Relaxed structures: amorphous SiO2/HfO2 with an oxide layer of 75% Sm and 25% Dy

Each slab has the added oxide between SiO2 below and HfO2 above. Learned potentials melted, quenched and relaxed it. DFT then relaxed only its middle, for up to 12 steps.

A slab (Dy2Hf24O108Si24Sm6), relaxed in r2SCAN:
164
Lattice="10.5 0 0 0 10.5 0 0 0 30" pbc="T T F"
O 2.996 5.014 5.415
O 5.366 3.873 5.816
O 5.246 6.572 5.756
Si 4.455 5.193 6.118
O 0.257 4.085 6.38
O 7.318 8.254 6.351
Si 1.819 4.564 6.483
O 7.016 1.911 6.555
O 10.146 8.079 6.705
Si 5.887 7.631 6.841
O 3.101 0.407 6.936
O 2.465 3.141 7.004
Si 5.922 2.995 7.076
O 1.563 6.036 7.146
O 4.772 8.794 7.094
Si 8.675 8.676 7.189
O 8.685 10.321 7.237
O 2.119 8.527 7.523
Si 8.118 1.306 7.589
Si 0.922 7.451 7.585
Si 3.167 1.871 7.684
O 9.255 2.443 7.7
Si 3.418 9.474 7.669
O 4.739 2.2 7.832
Si 10.026 3.853 7.833
O 4.248 5.209 7.776
O 6.521 4.073 8.167
O 9.201 5.213 8.234
O 6.17 6.789 8.214
O 8.483 7.932 8.614
Si 5.619 5.339 8.687
O 7.323 1.287 9.004
O 0.644 3.569 8.987
O 2.486 1.594 9.14
Si 9.276 6.598 9.133
O 0.328 7.123 9.079
O 3.622 9.763 9.272
Si 1.584 2.711 10.001
O 1.114 9.673 10.147
O 5.631 5.155 10.272
O 9.123 10.424 10.443
Si 7.707 0.729 10.45
Si 2.658 9.175 10.493
O 8.914 6.475 10.682
O 2.784 7.595 10.691
O 0.559 1.744 10.822
Si 0.149 0.194 10.937
O 2.3 3.801 10.932
O 6.525 10.324 11.173
O 7.952 2.042 11.339
Si 5.921 4.901 11.839
Sm 2.469 5.791 11.926
O 2.858 9.864 12.009
Si 8.336 6.96 12.112
O 7.761 8.468 12.233
O 7.234 5.747 12.321
O 6.163 3.399 12.502
O 4.588 5.435 12.542
O 0.28 10.383 12.558
Si 6.818 9.725 12.678
Si 7.412 2.335 12.822
Si 1.741 9.82 13.204
O 9.428 6.811 13.277
O 7.115 0.738 13.433
O 8.563 2.932 13.713
O 1.394 8.327 13.764
O 5.987 9.063 13.95
O 2.246 5.434 14.206
O 1.977 0.343 14.424
Dy 8.537 5.084 14.58
O 0.284 3.601 14.717
Sm 4.75 4.74 14.751
O 6.649 6.462 14.785
Sm 10.135 1.431 14.851
O 4.153 7.253 14.892
Si 5.674 7.71 15.011
Hf 10.298 8.035 14.979
O 2.981 3.171 15.124
Si 1.704 4.209 15.138
O 9.156 9.649 15.086
O 6.445 3.457 15.308
O 9.901 6.317 15.747
Sm 7.069 10.376 15.906
Sm 3.05 1.264 16.168
O 8.255 1.756 16.288
Dy 2.632 6.794 16.441
O 5.287 1.133 16.537
O 5.908 8.446 16.462
Si 7.417 3.131 16.555
O 8.326 4.453 16.617
O 1.642 4.861 16.614
O 0.893 8.351 16.73
O 0.856 1.468 16.82
O 4.425 5.281 16.866
Sm 10.227 4.979 17.835
O 6.553 3.156 18.001
O 3.715 7.408 18.262
O 6.804 10.173 18.26
O 4.01 2.883 18.405
O 9.048 6.936 18.429
O 4.119 10.2 18.403
O 9.173 2.982 18.456
Hf 5.22 4.78 18.548
O 9.661 10.182 18.518
Hf 5.463 1.325 18.579
O 6.246 6.563 18.597
Hf 5.526 8.448 18.56
Hf 0.087 1.608 18.65
Hf 0.043 8.277 18.653
O 1.213 6.496 18.826
O 1.12 3.465 19.106
O 1.755 1.147 19.717
Hf 2.769 6.929 19.93
O 1.635 8.723 19.896
O 6.914 1.449 20.041
Hf 2.768 3.011 19.958
Hf 8.032 3.195 20.05
Hf 7.855 6.58 19.996
Hf 8.148 10.173 19.953
O 6.7 4.724 20.123
O 3.77 4.987 20.117
O 6.907 8.478 20.105
Hf 3.009 10.159 20.072
O 9.254 4.96 20.424
O 4.214 1.39 20.481
O 9.442 1.415 20.502
O 4.222 8.443 20.48
O 9.423 8.457 20.484
O 2.983 3.176 22.117
O 8.234 3.174 22.11
O 2.996 6.685 22.114
O 8.247 6.686 22.105
O 2.982 10.197 22.119
O 8.233 10.197 22.108
O 0.264 3.181 22.315
O 5.512 3.181 22.314
O 0.274 6.684 22.305
O 5.522 6.685 22.302
O 0.263 10.188 22.315
O 5.511 10.187 22.314
Hf 4.395 1.435 22.605
Hf 9.647 1.433 22.598
Hf 4.407 4.934 22.596
Hf 9.66 4.932 22.592
Hf 4.407 8.435 22.598
Hf 9.659 8.434 22.59
Hf 1.739 3.18 23.705
Hf 6.99 3.181 23.698
Hf 1.745 6.683 23.699
Hf 6.997 6.684 23.69
Hf 1.737 10.185 23.706
Hf 6.99 10.186 23.697
O 0.589 1.433 24.128
O 3.033 1.436 24.087
O 5.842 1.435 24.127
O 8.284 1.435 24.078
O 0.6 4.937 24.122
O 3.041 4.933 24.069
O 5.852 4.939 24.118
O 8.292 4.933 24.06
O 0.599 8.431 24.121
O 3.041 8.436 24.07
O 5.853 8.432 24.12
O 8.292 8.437 24.059

A slab (Dy2Hf24O108Si24Sm6), relaxed in r2SCAN:
164
Lattice="10.5 0 0 0 10.5 0 0 0 29" pbc="T T F"
O 10.183 8.895 5.03
O 0.717 1.18 5.253
O 9.416 6.224 5.301
O 10.373 3.712 5.379
O 4.187 0.811 5.747
O 7.665 4.291 5.65
Si 0.645 10.102 5.725
O 5.076 3.48 5.793
Si 9.2 7.764 5.796
O 7.568 8.087 5.849
O 2.51 2.918 5.929
O 2.205 9.547 5.88
Si 9.216 4.729 5.954
Si 0.905 2.618 6.055
O 4.89 8.663 6.203
Si 3.995 2.358 6.322
Si 6.223 4.49 6.398
O 5.842 6.102 6.36
Si 3.746 9.859 6.421
Si 6.169 7.696 6.658
O 10.27 10.38 7.058
O 9.73 7.758 7.33
O 9.373 4.705 7.585
O 0.59 2.769 7.675
O 4.166 2.169 7.942
O 6.368 3.982 7.926
O 3.679 10.112 8.041
Si 9.988 9.17 8.072
O 6.127 0.39 8.223
O 6.428 7.874 8.282
Si 10.389 3.931 8.597
Si 4.596 0.791 8.704
O 0.977 9.071 8.692
O 8.571 9.499 8.749
O 0.805 4.985 9.349
Si 7.265 10.274 9.288
Si 6.438 4.678 9.427
O 7.155 6.13 9.834
Si 6.404 7.616 9.841
O 9.721 3.058 9.886
O 7.883 1.088 9.953
O 4.937 4.768 10.011
O 4.56 0.845 10.268
O 7.246 3.639 10.303
Si 1.111 8.815 10.328
O 2.783 6.144 10.381
O 6.79 9.118 10.383
Si 8.314 2.494 10.543
O 4.997 7.341 10.536
O 0.532 7.328 10.591
Si 1.234 5.866 10.651
Si 4.264 5.941 10.895
O 2.627 9.065 10.864
O 0.186 9.78 11.305
O 2.998 2.644 11.407
Si 4.191 1.638 11.644
O 0.983 5.141 12.042
O 8.329 2.284 12.146
O 5.605 2.167 12.213
Sm 1.002 2.894 12.307
Si 3.142 9.416 12.366
O 4.377 5.75 12.494
O 3.67 0.406 12.6
Si 0.275 9.965 12.942
O 4.202 8.402 12.998
Si 6.964 1.894 13.087
O 0.19 1.003 13.332
O 1.78 9.325 13.332
O 7.044 0.426 13.69
Si 4.467 6.895 13.682
O 9.781 6.536 13.778
O 9.738 9.163 13.881
O 2.073 3.357 14.147
Sm 8.015 5.211 14.133
O 6.983 3.117 14.164
O 9.924 3.836 14.218
O 5.988 6.966 14.22
Dy 1.144 5.391 14.478
O 3.181 6.737 14.654
Si 9.768 7.788 14.808
Sm 6.682 9.161 15.078
Sm 10.065 1.924 15.417
O 0.673 7.586 15.592
O 8.394 7.761 15.637
Dy 2.481 8.819 15.568
O 4.608 9.259 15.94
Sm 2.994 2.799 16.028
O 1.368 0.499 16.092
O 4.781 1.436 16.059
O 8.149 1.181 16.337
O 7.949 4.85 16.256
Sm 6.495 2.921 16.36
O 1.351 4.589 16.587
O 4.586 4.315 16.701
Hf 4.682 10.494 17.514
O 6.654 9.59 17.606
O 2.723 9.341 17.736
O 10.227 1.831 17.912
O 6.328 6.894 17.947
Hf 8.152 5.841 17.962
O 9.927 6.96 18.011
O 9.859 9.744 18.036
O 2.964 1.496 18.07
O 2.928 6.526 18.131
Hf 1.175 0.241 18.154
Hf 8.143 0.392 18.201
O 6.249 1.511 18.227
Hf 4.787 5.554 18.242
Hf 0.978 5.591 18.262
O 6.755 4.363 18.564
O 9.571 4.554 18.716
O 1.446 3.988 19.414
O 4.661 9.311 19.377
O 4.43 4.024 19.519
Hf 2.917 8.115 19.511
Hf 6.405 8.25 19.518
Hf 10.115 2.877 19.581
Hf 9.88 8.287 19.572
Hf 2.956 2.652 19.7
Hf 6.209 2.812 19.699
O 1.208 9.301 19.721
O 8.076 9.432 19.795
O 8.225 1.871 19.897
O 1.135 6.803 20.049
O 8.123 6.848 19.971
O 1.175 1.495 20.07
O 4.711 6.828 20.059
O 4.642 1.572 20.198
O 2.915 2.747 21.727
O 6.415 2.744 21.727
O 9.921 2.749 21.729
O 2.914 7.996 21.725
O 6.418 7.993 21.723
O 9.926 7.999 21.726
O 2.916 0.219 21.926
O 6.415 0.217 21.921
O 9.917 0.219 21.925
O 2.912 5.469 21.924
O 6.414 5.466 21.92
O 9.915 5.469 21.92
Hf 1.166 1.334 22.213
Hf 4.665 1.333 22.212
Hf 8.165 1.331 22.212
Hf 1.164 6.586 22.209
Hf 4.663 6.581 22.205
Hf 8.164 6.581 22.208
Hf 2.911 3.996 23.312
Hf 6.412 3.995 23.312
Hf 9.915 3.998 23.312
Hf 2.916 9.245 23.312
Hf 6.415 9.243 23.31
Hf 9.918 9.247 23.314
O 1.165 2.705 23.685
O 4.663 2.7 23.685
O 8.161 2.7 23.683
O 1.161 5.147 23.739
O 4.663 5.141 23.733
O 8.163 5.142 23.735
O 4.666 7.948 23.679
O 8.166 7.95 23.679
O 1.165 7.953 23.686
O 1.167 10.395 23.742
O 4.667 10.39 23.737
O 8.164 10.391 23.738

A slab (Dy2Hf24O108Si24Sm6), relaxed in r2SCAN:
164
Lattice="10.5 0 0 0 10.5 0 0 0 29" pbc="T T F"
O 1.71 0.561 5.048
O 2.025 3.406 5.176
O 2.77 6.049 5.438
O 9.518 6.581 5.428
O 8.828 3.955 5.487
O 10.242 9.147 5.522
O 4.935 7.755 5.551
O 2.35 8.626 5.556
Si 1.447 2 5.769
O 10.325 1.927 5.892
Si 1.227 9.735 5.891
O 7.623 1.511 5.997
Si 3.375 7.465 6.006
O 7.717 8.217 6.103
Si 2.111 4.739 6.152
Si 9.323 7.994 6.21
Si 8.882 2.516 6.264
Si 9.522 5.212 6.271
Si 6.15 8.318 6.523
O 5.924 9.937 6.615
O 0.576 4.932 6.65
Si 6.875 0.625 7.163
O 2.175 1.933 7.226
O 3.033 4.495 7.447
O 1.116 10.161 7.481
O 8.635 5.38 7.638
O 3.365 7.484 7.632
O 9.944 7.774 7.716
O 8.842 2.826 7.862
O 5.944 7.46 7.903
O 8.086 10.448 8.008
O 5.98 1.523 8.155
Si 1.67 0.915 8.379
Si 8.258 4.146 8.614
Si 4.543 7.228 8.721
O 6.67 3.954 8.837
O 0.252 1.485 8.984
Si 3.344 4.482 9.039
Si 9.223 0.574 9.123
Si 10.418 8.231 9.209
Si 5.752 2.649 9.286
O 4.236 3.159 9.307
O 4.308 5.783 9.38
O 2.649 0.217 9.465
O 1.524 8.254 9.466
O 9.888 9.703 9.626
O 4.192 8.451 9.76
O 2.005 4.363 9.89
O 8.98 4.356 10.005
Si 2.742 9.153 10.059
O 8.701 1.375 10.389
O 9.724 7.348 10.374
Sm 0.222 3.34 10.592
O 5.969 1.814 10.664
O 2.601 9.236 11.661
Si 9.28 7.935 11.835
O 7.929 8.832 11.909
Si 5.583 1.385 12.179
Sm 9.019 0.443 12.397
O 0.334 1.946 12.437
O 10.355 8.957 12.531
O 4.739 10.475 12.479
O 4.611 2.602 12.625
O 9.121 6.572 12.715
O 6.939 1.023 12.989
Si 3.517 9.451 12.98
O 0.122 4.405 13.102
O 4.372 8.152 13.465
Si 0.716 2.935 13.661
Sm 6.525 9.049 13.748
O 2.305 3.192 13.828
Si 10.084 5.828 13.757
Si 3.909 3.005 14.028
O 2.577 9.983 14.203
O 0.801 6.778 14.291
O 4.623 4.315 14.629
Dy 0.56 9.014 14.637
O 8.795 9.718 14.872
O 10.478 2.423 14.976
O 4.292 1.827 15.059
O 9.304 5.551 15.145
O 6.642 7.161 15.071
Sm 4.45 6.496 15.24
O 5.99 10.226 15.631
Hf 4.05 0.223 16.264
O 3.919 8.53 16.261
Hf 7.899 6.45 16.445
Sm 5.862 3.173 16.51
Dy 0.681 5.954 16.508
O 1.284 8.263 16.584
Hf 7.812 10.469 16.598
O 2.786 5.99 16.707
O 2.121 1.508 16.813
O 7.683 1.831 16.863
Hf 0.279 2.057 16.954
O 7.548 4.706 17.108
Si 2.707 8.375 17.325
O 9.836 0.209 17.437
O 5.085 5.125 17.392
O 0.189 4.043 17.53
O 4.878 1.375 17.624
O 9.553 6.995 17.551
O 6.809 7.114 18.046
O 2.976 9.873 18.053
O 6.878 10.011 18.352
Hf 3.613 5.54 18.609
O 2.937 7.496 18.7
O 6.09 3.224 18.916
O 0.356 2.014 19.021
Sm 3.014 1.865 19.069
O 2.559 3.985 19.092
Hf 6.874 5.063 19.065
Hf 6.525 1.352 19.336
Hf 10.152 0.035 19.472
Hf 9.967 7.346 19.53
O 0.834 8.767 19.498
Hf 0.011 3.921 19.6
O 8.64 4.099 19.577
Hf 6.787 8.283 19.661
O 8.756 8.978 19.752
O 0.818 5.854 19.907
O 5.109 5.869 20.009
O 4.909 8.805 20.025
Hf 2.993 9.126 20.04
O 8.399 1.007 20.106
O 8.121 6.488 20.123
O 1.658 0.391 20.205
O 4.799 0.908 20.175
O 3.12 2.263 21.74
O 6.62 2.27 21.745
O 10.114 2.267 21.734
O 3.129 7.511 21.735
O 6.635 7.518 21.739
O 10.119 7.513 21.73
O 3.125 4.984 21.936
O 6.624 4.99 21.942
O 10.124 4.984 21.932
O 3.127 10.236 21.927
O 6.625 10.24 21.934
O 10.122 10.239 21.924
Hf 1.373 0.851 22.213
Hf 4.875 0.854 22.226
Hf 8.373 0.858 22.219
Hf 1.374 6.097 22.217
Hf 4.875 6.102 22.224
Hf 8.377 6.106 22.221
Hf 3.121 3.513 23.328
Hf 6.622 3.52 23.332
Hf 10.12 3.514 23.323
Hf 3.126 8.765 23.318
Hf 6.63 8.768 23.324
Hf 10.125 8.766 23.314
O 1.365 2.217 23.689
O 4.868 2.22 23.701
O 8.373 2.224 23.697
O 1.375 7.469 23.683
O 4.88 7.47 23.694
O 8.385 7.474 23.696
O 1.376 9.911 23.738
O 4.875 9.911 23.748
O 8.378 9.918 23.746
O 1.372 4.66 23.751
O 4.869 4.663 23.756
O 8.374 4.668 23.753

A slab (Dy2Hf24O108Si24Sm6), relaxed in r2SCAN:
164
Lattice="10.5 0 0 0 10.5 0 0 0 30" pbc="T T F"
O 8.546 9.016 5.498
O 9.991 1.163 5.695
O 8.214 6.169 5.728
O 1.482 3.083 6.123
O 9.409 3.753 6.14
Si 9.007 10.452 6.249
O 6.736 4.058 6.324
Si 7.879 7.685 6.261
O 2.165 5.665 6.407
O 6.249 7.796 6.417
O 7.59 0.715 6.466
Si 10.462 2.546 6.484
Si 8.198 4.75 6.57
O 4.088 3.887 6.744
O 3.49 7.952 6.71
Si 2.477 4.132 6.891
O 5.176 10.099 6.933
Si 4.969 8.501 7.155
Si 2.273 7.023 7.305
Si 5.566 3.624 7.372
O 0.841 7.789 7.354
Si 6.334 0.602 7.485
O 9.816 9.944 7.574
O 5.664 2.043 7.685
O 8.616 7.689 7.699
O 10.492 2.224 8.067
Si 10.016 8.405 8.075
O 8.33 4.993 8.187
O 2.137 4.033 8.476
O 4.992 8.235 8.743
O 6.987 0.029 8.85
O 5.89 4.426 8.771
O 2.608 6.528 8.83
Si 7.31 4.896 9.451
Si 10.498 1.788 9.591
Si 2.35 5.165 9.628
O 10.115 8.283 9.668
O 1.284 0.818 9.898
O 9.196 0.931 9.925
O 2.654 8.993 9.909
Si 4.307 8.78 10.114
Si 7.726 0.378 10.238
O 7.132 6.201 10.334
O 7.838 3.69 10.396
O 4.789 10.339 10.445
O 0.001 3.076 10.525
O 1.015 5.409 10.505
O 3.462 4.678 10.729
Si 1.76 10.046 10.751
O 6.886 1.419 11.139
Si 9.577 8.7 11.127
O 8.121 9.479 11.053
O 3.88 2.191 11.358
O 4.741 7.92 11.381
Si 0.441 4.264 11.5
O 0.469 9.471 11.625
Si 4.243 0.668 11.72
Si 7.497 2.855 11.746
Si 3.281 3.584 11.921
O 2.765 10.438 12.001
O 9.155 7.473 12.096
Sm 6.621 7.125 12.182
O 1.677 3.556 12.337
O 9.976 5.019 12.529
O 8.804 2.441 12.551
O 6.461 3.693 12.663
O 5.134 0.559 13.071
Si 9.852 6.489 13.284
O 3.847 3.837 13.402
O 0.734 7.13 13.723
Sm 1.678 9.206 13.923
O 9.573 9.729 13.924
Dy 9.897 1.499 14.042
O 1.506 1.016 14.178
O 5.863 6.191 14.153
O 6.805 9.332 14.331
Hf 5.591 4.233 14.406
O 8.681 6.278 14.391
Si 5.334 10.179 14.417
O 4.049 9.234 14.625
Si 8.376 9.677 14.98
Sm 2.181 2.902 15.056
O 10.48 3.224 15.233
O 8.257 0.736 15.491
O 6.522 2.902 15.56
O 5.263 0.513 15.812
O 4.154 3.828 15.938
Sm 6.717 7.301 15.986
Sm 9.118 4.724 16.14
O 1.952 8.963 16.086
O 8.578 8.669 16.21
O 6.907 5.28 16.776
Hf 3.612 9.874 16.782
O 3.014 1.495 16.875
Hf 5.093 2.37 16.863
O 0.098 0.57 17.043
O 5.141 8.497 17.154
O 10.377 6.188 17.268
Hf 8.787 1.211 17.377
Dy 0.461 8.399 17.552
O 8.643 3.115 17.793
O 1.202 3.451 18.127
Hf 1.415 1.462 18.393
O 2.221 9.976 18.409
O 5.727 3.206 18.491
O 2.033 7.069 18.501
O 7.664 10.414 18.457
O 4.743 0.143 18.611
O 7.201 7.214 18.561
Hf 6.221 5.1 18.689
Hf 1.035 5.338 18.76
Hf 6.078 9.043 18.868
O 4.574 5.958 19.044
O 9.991 1.26 19.387
O 9.736 8.584 19.508
O 9.877 5.48 19.842
Sm 8.986 3.308 20.067
Hf 3.257 6.964 20.132
Hf 8.561 7.027 20.079
Hf 3.326 10.213 20.139
O 4.672 8.561 20.171
Hf 8.748 10.384 20.23
O 2.178 1.395 20.291
O 7.348 5.171 20.407
O 2.064 5.354 20.541
O 7.386 8.777 20.628
O 7.639 1.547 20.66
O 2.147 8.672 20.686
O 3.345 3.407 22.255
O 8.595 3.408 22.262
O 3.347 6.905 22.253
O 8.598 6.904 22.26
O 3.346 10.403 22.253
O 8.599 10.405 22.262
O 0.817 3.41 22.45
O 6.07 3.411 22.453
O 0.82 6.909 22.452
O 6.071 6.911 22.454
O 0.819 10.41 22.453
O 6.071 10.412 22.452
Hf 1.933 1.661 22.737
Hf 7.185 1.661 22.744
Hf 1.934 5.16 22.738
Hf 7.186 5.16 22.746
Hf 1.935 8.659 22.738
Hf 7.186 8.661 22.745
Hf 4.598 3.409 23.839
Hf 9.851 3.409 23.844
Hf 4.598 6.91 23.84
Hf 9.85 6.909 23.844
Hf 4.598 10.409 23.838
Hf 9.851 10.409 23.845
O 3.303 1.658 24.208
O 8.555 1.661 24.217
O 3.305 5.161 24.209
O 8.556 5.161 24.22
O 3.305 8.657 24.211
O 8.557 8.657 24.219
O 0.496 1.661 24.266
O 5.744 1.66 24.266
O 0.498 5.159 24.264
O 5.745 5.159 24.267
O 0.497 8.661 24.265
O 5.745 8.662 24.266

A slab (Dy2Hf24O108Si24Sm6), relaxed in r2SCAN:
164
Lattice="10.5 0 0 0 10.5 0 0 0 29" pbc="T T F"
O 1.194 2.421 5.026
O 9.444 0.815 5.385
O 1.853 4.984 5.409
O 3.773 2.955 5.451
O 1.628 7.661 5.504
Si 2.246 3.444 5.744
O 3.962 6.274 5.73
O 5.391 8.342 5.66
O 7.312 9.922 5.684
O 5.031 0.62 5.8
Si 0.433 1.247 5.848
O 1.341 10.381 5.805
O 9.752 8.802 5.974
Si 2.404 6.354 6.099
O 6.418 5.698 6.231
Si 0.856 8.887 6.242
Si 8.786 10.09 6.237
Si 5.823 9.786 6.273
Si 4.861 2.137 6.358
O 6.269 3.005 6.37
Si 5.295 6.881 6.373
Si 6.443 4.4 7.223
O 2.088 3.343 7.343
O 0.125 1.775 7.351
O 2.34 6.485 7.728
O 1.108 8.76 7.84
O 4.353 1.982 7.909
O 5.719 9.681 7.902
O 8.699 10.322 7.853
O 5.27 7.155 7.975
O 5.158 4.375 8.219
Si 0.986 2.712 8.331
O 7.704 4.504 8.254
Si 1.553 7.498 8.741
Si 5.941 8.342 8.831
O 0.141 6.679 8.888
O 0.121 3.906 8.978
Si 4.805 3.004 9.073
O 7.533 8.257 9.092
Si 8.463 9.59 9.275
O 1.476 1.879 9.618
Si 0.014 5.339 9.757
O 5.913 2.144 9.908
Si 7.843 4.356 9.893
O 3.602 3.265 10.101
O 2.375 7.636 10.083
O 9.742 9.051 10.132
O 7.713 0.193 10.191
O 8.366 2.817 10.166
O 5.17 8.547 10.24
O 9.043 5.311 10.423
Si 7.296 1.697 10.615
Si 2.583 2.179 10.752
O 6.555 4.697 10.779
O 1.05 5.593 10.981
O 3.078 0.795 11.332
Si 2.128 7.042 11.614
Si 9.991 8.898 11.727
Si 4.883 8.615 11.827
O 2.08 3.005 12.126
O 0.748 7.911 12.144
O 7.299 1.661 12.248
O 3.319 8.274 12.181
O 10.473 10.335 12.284
O 5.957 7.5 12.462
O 8.592 8.509 12.495
Dy 5.826 5.188 12.718
O 2.707 5.973 12.687
O 5.143 9.936 12.66
O 4.663 3.285 12.921
Sm 2.189 10.194 13.014
Sm 0.7 4.796 13.143
Si 7.456 7.611 13.271
Si 3.157 2.962 13.396
O 7.796 6.063 13.362
Sm 9.159 1.114 13.628
Sm 5.558 1.289 13.64
O 10.312 2.83 13.723
O 3.248 1.482 14.073
O 2.527 3.963 14.485
O 7.086 8.409 14.657
O 0.861 0.303 14.864
O 5.822 4.822 15.001
O 7.147 1.335 15.176
O 0.29 4.877 15.418
O 0.194 8.009 15.424
Sm 0.887 2.631 15.818
O 9.42 1.103 16.177
O 8.429 6.48 16.342
Hf 10.433 9.748 16.276
O 8.382 3.404 16.361
Sm 3.873 4.886 16.367
Si 7.981 1.834 16.478
Hf 7.089 4.896 16.507
Hf 0.075 6.391 16.514
Hf 7.071 8.004 16.59
O 2.87 3.013 17.002
O 2.142 6.288 17.14
O 5.659 6.532 17.133
O 8.606 9.191 17.251
O 5.811 3.786 17.603
O 1.08 9.659 17.807
O 7.347 1.53 17.933
O 6.096 9.292 17.901
O 0.639 2.625 18.14
O 0.056 6.167 18.551
O 7.531 6.066 18.701
Hf 2.586 2.897 18.918
O 3.741 4.818 18.862
Hf 2.186 6.221 19.14
O 4.168 1.658 19.154
Hf 5.962 2.497 19.213
Hf 7.733 9.687 19.153
Hf 5.559 6.074 19.31
O 3.92 7.383 19.34
O 9.276 0.515 19.515
Dy 4.658 9.44 19.597
Hf 0.347 9.584 19.645
Hf 10.039 2.39 19.721
O 9.172 8.321 19.736
O 9.069 4.083 19.869
Hf 9.108 6.079 19.855
O 6.509 0.61 20.102
O 1.311 0.97 20.105
O 1.543 4.328 20.069
O 1.44 7.93 20.12
O 6.435 8.033 20.099
O 6.255 4.292 20.153
O 0.019 2.602 21.729
O 5.269 2.601 21.731
O 0.018 6.104 21.728
O 5.268 6.104 21.73
O 0.018 9.604 21.728
O 5.268 9.601 21.728
O 2.547 2.595 21.925
O 7.796 2.596 21.926
O 2.546 6.093 21.925
O 7.797 6.094 21.927
O 2.546 9.595 21.925
O 7.796 9.595 21.924
Hf 1.433 0.845 22.214
Hf 6.683 0.844 22.213
Hf 1.434 4.345 22.213
Hf 6.684 4.346 22.215
Hf 1.434 7.845 22.211
Hf 6.684 7.845 22.213
Hf 4.019 2.594 23.315
Hf 9.27 2.595 23.315
Hf 4.019 6.094 23.314
Hf 9.27 6.095 23.313
Hf 4.02 9.593 23.313
Hf 9.27 9.595 23.314
O 0.065 0.85 23.687
O 2.874 0.844 23.739
O 5.315 0.847 23.686
O 8.124 0.845 23.738
O 2.873 4.344 23.74
O 5.314 4.349 23.686
O 8.124 4.345 23.742
O 0.065 4.35 23.684
O 0.065 7.85 23.684
O 2.874 7.843 23.738
O 5.315 7.849 23.686
O 8.125 7.845 23.739

A slab (Dy2Hf24O108Si24Sm6), relaxed in r2SCAN:
164
Lattice="10.5 0 0 0 10.5 0 0 0 29" pbc="T T F"
O 4.05 3.231 5.021
O 6.595 4.036 5.093
O 1.349 4.02 5.273
O 7.47 6.649 5.284
O 6.12 1.372 5.431
O 5.039 7.69 5.439
O 3.249 5.728 5.504
Si 5.555 2.891 5.606
O 6.96 9.418 5.641
O 9.084 4.483 5.692
Si 2.902 4.169 5.754
Si 7.578 5.099 5.858
Si 6.583 7.89 5.92
O 8.576 0.774 6.112
Si 0.034 3.964 6.258
Si 3.808 7.034 6.268
Si 7.029 0.372 6.367
O 2.605 8.134 6.378
O 0.008 2.388 6.646
O 0.534 10.145 6.61
Si 9.966 0.881 6.922
O 5.448 2.96 7.212
O 2.979 3.756 7.345
Si 1.488 8.949 7.263
O 0.316 5.029 7.449
O 6.995 5.216 7.393
O 6.71 7.757 7.545
O 4.504 6.445 7.642
O 0.514 7.755 7.819
O 6.599 0.377 7.991
Si 6.077 6.374 8.112
Si 4.164 3.02 8.169
O 2.411 9.719 8.349
O 9.461 0.794 8.452
Si 0.559 6.25 8.46
O 3.743 1.508 8.577
Si 2.688 0.524 9.241
O 1.909 6.004 9.314
Si 6.931 1.1 9.408
O 1.319 1.36 9.44
O 7.536 2.557 9.352
O 4.389 3.888 9.502
O 9.792 6.291 9.484
O 6.111 5.903 9.656
Si 10.32 0.901 9.855
O 7.798 10.484 10.284
O 5.613 1.241 10.396
Si 5.05 4.979 10.496
O 7.86 7.847 10.481
O 3.294 10.488 10.644
O 0.096 9.956 10.677
Si 2.393 6.389 10.811
Si 9.05 6.779 10.851
O 9.759 1.874 11.01
O 3.944 6.051 10.998
O 2.084 7.991 11.008
Si 7.285 9.194 11.138
Si 4.779 0.183 11.286
Sm 7.996 3.505 11.28
O 5.656 9.297 11.264
Si 0.765 8.737 11.562
O 5.744 4.157 11.703
O 8.562 5.539 11.68
O 10.12 7.63 11.77
O 1.597 5.57 11.951
O 7.961 9.401 12.603
O 4.492 0.792 12.755
Sm 9.598 0.571 12.877
O 0.994 9.395 13.044
O 7.589 2.238 13.153
Dy 4.989 2.913 13.435
O 3.165 3.94 13.422
Si 1.895 4.917 13.415
O 0.542 4.064 13.772
O 0.864 1.509 14.179
Sm 2.732 0.128 14.334
O 5.87 7.857 14.277
O 1.928 6.082 14.571
Hf 7.492 8.864 14.56
O 8.4 0.255 14.806
Si 0.515 2.919 14.923
O 8.873 7.656 14.946
Sm 0.478 7.851 14.932
Hf 7.79 2.13 15.139
O 6.242 3.599 15.207
O 4.288 1.372 15.365
O 9.506 2.898 15.512
O 3.85 9.19 16.036
O 1.355 9.774 15.954
O 4.349 5.206 16.075
O 1.464 3.267 16.193
Dy 5.172 7.359 16.17
Si 5.678 4.386 16.527
O 6.607 9.171 16.52
Hf 5.101 0.182 16.731
O 6.747 1.453 16.706
Sm 2.297 5.399 16.872
O 6.648 5.652 16.911
O 1.144 7.356 17.03
Hf 2.167 8.971 17.575
O 5.506 3.432 17.848
O 3.583 7.359 18.036
O 3.541 0.333 18.08
Sm 1.946 1.968 18.07
O 8.581 7.452 18.057
O 8.641 0.514 18.319
O 8.195 3.808 18.437
O 2.901 3.912 18.439
Hf 7.659 9.114 18.479
Hf 7.088 2.045 18.638
O 6.019 0.061 18.749
Hf 7.457 5.993 18.772
O 0.968 10.111 18.849
O 6.25 7.77 19.112
O 0.3 2.305 19.469
O 5.685 5.43 19.709
Hf 4.372 3.872 19.808
Hf 9.906 0.35 19.863
Hf 4.428 7.175 19.888
Hf 4.445 0.46 19.99
Hf 9.472 3.691 19.982
O 5.685 2.204 20.057
O 3.168 2.006 20.309
O 3.63 9.081 20.326
O 8.569 9.347 20.297
O 8.418 2.058 20.403
O 8.625 5.503 20.359
O 3.271 5.594 20.433
O 4.497 0.339 22.043
O 9.746 0.34 22.037
O 4.495 3.835 22.044
O 9.744 3.837 22.039
O 4.492 7.333 22.038
O 9.742 7.335 22.032
O 1.967 0.338 22.237
O 7.214 0.335 22.234
O 1.965 3.836 22.238
O 7.214 3.834 22.237
O 1.961 7.336 22.227
O 7.212 7.335 22.226
Hf 3.081 2.088 22.528
Hf 8.33 2.085 22.521
Hf 3.078 5.588 22.522
Hf 8.328 5.586 22.516
Hf 3.078 9.085 22.519
Hf 8.328 9.085 22.514
Hf 0.492 0.335 23.625
Hf 5.743 0.333 23.628
Hf 0.489 3.836 23.627
Hf 5.742 3.834 23.629
Hf 0.489 7.335 23.619
Hf 5.742 7.333 23.622
O 4.444 2.088 24.008
O 6.887 2.082 24.048
O 9.693 2.088 23.999
O 1.634 5.589 24.046
O 4.443 5.589 23.999
O 6.886 5.586 24.043
O 9.691 5.591 23.995
O 1.636 9.083 24.044
O 4.444 9.084 23.994
O 6.888 9.081 24.044
O 9.693 9.087 23.989
O 1.635 2.086 24.052
